Relaxed crystal structures

LiAsTeO6 (P-31c), relaxed in r2SCAN:
{"group": "P-31c", "cell": {"a": 4.957, "c": 9.433}, "sites": [["Li", "2b", 0, 0, 0], ["As", "2c", "1/3", "2/3", 0.25], ["Te", "2d", "2/3", "1/3", 0.25], ["O", "12i", 0.0137, 0.3744, 0.1395]]}

LiAsTeO6 (R3), relaxed in r2SCAN:
{"group": "R3", "cell": {"a": 4.934, "c": 12.706}, "sites": [["Li", "3a", 0, 0, 0.215], ["As", "3a", 0, 0, 0.0015], ["Te", "3a", 0, 0, 0.5012], ["O", "9b", 0.0353, 0.3135, 0.0891], ["O", "9b", 0.9633, 0.6733, 0.9236]]}

NaLi2AsO4 (Pmn21), relaxed in r2SCAN:
{"group": "Pmn2_1", "cell": {"a": 6.999, "b": 5.174, "c": 5.025}, "sites": [["Na", "2a", 0, 0.2149, 0], ["Li", "4b", 0.2497, 0.3209, 0.4847], ["As", "2a", 0, 0.8105, 0.4751], ["O", "2a", 0, 0.1332, 0.5384], ["O", "2a", 0, 0.7691, 0.1399], ["O", "4b", 0.1977, 0.6722, 0.6044]]}

KLi2As (Pmmn), relaxed in r2SCAN:
{"group": "Pmmn", "origin": 2, "cell": {"a": 4.444, "b": 6.676, "c": 6.271}, "sites": [["K", "2a", 0.25, 0.25, 0.0989], ["Li", "4e", 0.25, 0.0546, 0.596], ["As", "2b", 0.25, 0.75, 0.3385]]}

Rb2LiAsO4 (Cmc21), relaxed in r2SCAN:
{"group": "Cmc2_1", "cell": {"a": 5.803, "b": 11.713, "c": 7.876}, "sites": [["Rb", "4a", 0, 0.0583, 0], ["Rb", "4a", 0, 0.3962, 0.1483], ["Li", "4a", 0, 0.2039, 0.4192], ["As", "4a", 0, 0.3103, 0.7055], ["O", "4a", 0, 0.1666, 0.6732], ["O", "4a", 0, 0.3665, 0.5062], ["O", "8b", 0.2373, 0.355, 0.8107]]}
